Relaxed structures: F-43m InP(100) on P63/mmc LaSeF(10-10)

4 cells of InP(100) on 2 of LaSeF(10-10), with [01-1] along [0001]; the film is strained by +1.0% and −1.6% in the plane and +0.3% along its normal. The learned potential PET-MAD placed the film on the substrate, for up to three pairs of terminations. DFT then relaxed up to 6 Å on each side of the interface, with the rest of the substrate held and the rest of the film rigid, and the same atoms of each slab alone.

The interface (20 F, 32 In, 20 La, 32 P and 20 Se atoms), relaxed in r2SCAN+rVV10:
124
Lattice="0 8.193 0 -8.4107 0 0 0 0 57.6" pbc="T T F"
F -4.205 2.047 6.923
F 0 2.047 6.923
La -6.308 2.048 8.134
La -2.103 2.048 8.134
Se -4.205 4.127 9.29
Se 0 4.127 9.29
Se -4.205 8.161 9.291
Se 0 8.161 9.291
F -6.307 2.046 10.493
F -2.101 2.046 10.493
La -6.309 6.142 10.485
La -2.103 6.142 10.485
La -8.409 2.049 11.702
La -4.204 2.049 11.702
F -8.41 6.142 11.726
F -4.204 6.142 11.726
Se -6.311 4.101 12.925
Se -2.106 4.101 12.925
Se -6.312 8.185 12.924
Se -2.106 8.185 12.924
F -4.205 2.048 14.139
F 0 2.048 14.139
La -4.205 6.145 14.139
La 0 6.145 14.139
La -6.308 2.048 15.353
La -2.103 2.048 15.353
F -6.308 6.145 15.353
F -2.103 6.145 15.353
Se -4.205 0 16.567
Se 0 0 16.567
Se -4.205 4.096 16.567
Se 0 4.096 16.567
F -6.308 2.048 17.781
F -2.103 2.048 17.781
La -6.308 6.145 17.781
La -2.103 6.145 17.781
La -4.205 2.048 18.995
La 0 2.048 18.995
F -4.205 6.145 18.995
F 0 6.145 18.995
Se -6.33 0.01 20.231
Se -2.101 0.03 20.196
Se -6.324 4.071 20.215
Se -2.108 4.074 20.216
F -4.233 2.031 21.447
La -8.409 6.145 21.428
La -4.259 6.134 21.392
F 0 2.082 21.493
F -2.146 6.209 22.515
La -2.12 2.03 22.645
F -6.329 6.05 22.633
La -6.331 2.027 22.724
Se -4.28 0 23.837
Se -4.168 4.055 23.822
Se -8.39 8.145 23.875
Se -0.14 4.13 24.007
La -2.241 6.227 24.846
La -6.257 6.029 25.05
P -6.332 3.2 26.396
F -4.216 6.072 26.381
P -1.892 0.162 26.846
F -6.756 7.057 27.135
In -7.997 3.081 28.214
In -4.672 3.232 28.229
In -3.704 7.378 28.234
In -0.137 7.378 28.285
P -0.02 5.223 29.64
P -4.235 1.218 29.73
P -4.151 5.307 29.66
P -8.34 1.185 29.842
In -6.301 5.328 31.133
In -6.258 1.222 31.246
In -2.111 1.241 31.175
In -2.076 5.296 31.177
P -6.284 3.27 32.69
P -2.079 3.27 32.69
P -6.284 7.366 32.69
P -2.079 7.366 32.69
In -8.387 3.27 34.14
In -4.181 3.27 34.14
In -8.387 7.366 34.14
In -4.181 7.366 34.14
P -8.387 1.221 35.642
P -4.181 1.221 35.642
P -8.387 5.318 35.642
P -4.181 5.318 35.642
In -6.284 1.222 37.093
In -2.079 1.222 37.093
In -6.284 5.318 37.093
In -2.079 5.318 37.093
P -6.284 3.27 38.595
P -2.079 3.27 38.595
P -6.284 7.366 38.595
P -2.079 7.366 38.595
In -8.387 3.27 40.045
In -4.181 3.27 40.045
In -8.387 7.366 40.045
In -4.181 7.366 40.045
P -8.387 1.221 41.547
P -4.181 1.221 41.547
P -8.387 5.318 41.547
P -4.181 5.318 41.547
In -6.284 1.222 42.997
In -2.079 1.222 42.997
In -6.284 5.318 42.997
In -2.079 5.318 42.997
P -6.284 3.27 44.499
P -2.079 3.27 44.499
P -6.284 7.366 44.499
P -2.079 7.366 44.499
In -8.366 3.275 45.948
In -4.203 3.274 45.949
In -8.408 7.371 45.949
In -4.16 7.372 45.948
P -8.39 1.226 47.473
P -4.179 1.224 47.471
P -8.385 5.321 47.471
P -4.184 5.323 47.473
In -6.282 0.775 48.862
In -2.079 1.677 48.869
In -2.077 4.872 48.862
In -6.285 5.774 48.869
P -2.085 3.279 50.7
P -6.29 7.375 50.7

The strained slab of F-43m InP(100) alone (32 In and 32 P atoms), relaxed in r2SCAN+rVV10:
64
Lattice="0 8.193 0 -8.4107 0 0 0 0 38.4" pbc="T T F"
P -6.299 3.366 7.064
P -2.093 7.17 7.08
In -7.905 3.341 8.877
In -4.697 3.34 8.881
In -3.699 7.411 8.878
In -0.489 7.411 8.881
P -4.191 1.274 10.317
P 0.001 1.276 10.317
P -8.397 5.371 10.346
P -4.204 5.372 10.346
In -6.301 1.245 11.794
In -2.096 1.28 11.803
In -2.095 5.343 11.804
In -6.301 5.375 11.813
P -6.301 3.311 13.309
P -2.095 3.311 13.309
P -6.301 7.408 13.309
P -2.095 7.408 13.309
In -8.403 3.312 14.759
In -4.198 3.312 14.759
In -8.403 7.408 14.759
In -4.198 7.408 14.759
P -8.403 1.263 16.261
P -4.198 1.263 16.261
P -8.403 5.36 16.261
P -4.198 5.36 16.261
In -6.301 1.263 17.711
In -2.095 1.263 17.711
In -6.301 5.36 17.711
In -2.095 5.36 17.711
P -6.301 3.311 19.213
P -2.095 3.311 19.213
P -6.301 7.408 19.213
P -2.095 7.408 19.213
In -8.403 3.312 20.664
In -4.198 3.312 20.664
In -8.403 7.408 20.664
In -4.198 7.408 20.664
P -8.403 1.263 22.166
P -4.198 1.263 22.166
P -8.403 5.36 22.166
P -4.198 5.36 22.166
In -6.301 1.263 23.616
In -2.095 1.263 23.616
In -6.301 5.36 23.616
In -2.095 5.36 23.616
P -6.301 3.311 25.118
P -2.095 3.311 25.118
P -6.301 7.408 25.118
P -2.095 7.408 25.118
In -8.382 3.317 26.566
In -4.219 3.316 26.568
In -4.177 7.413 26.566
In -0.014 7.412 26.568
P -8.406 1.268 28.092
P -4.196 1.266 28.09
P -8.401 5.362 28.09
P -4.201 5.365 28.092
In -6.299 0.817 29.481
In -2.096 1.719 29.487
In -2.094 4.914 29.481
In -6.301 5.816 29.487
P -2.101 3.32 31.318
P -6.306 7.417 31.318
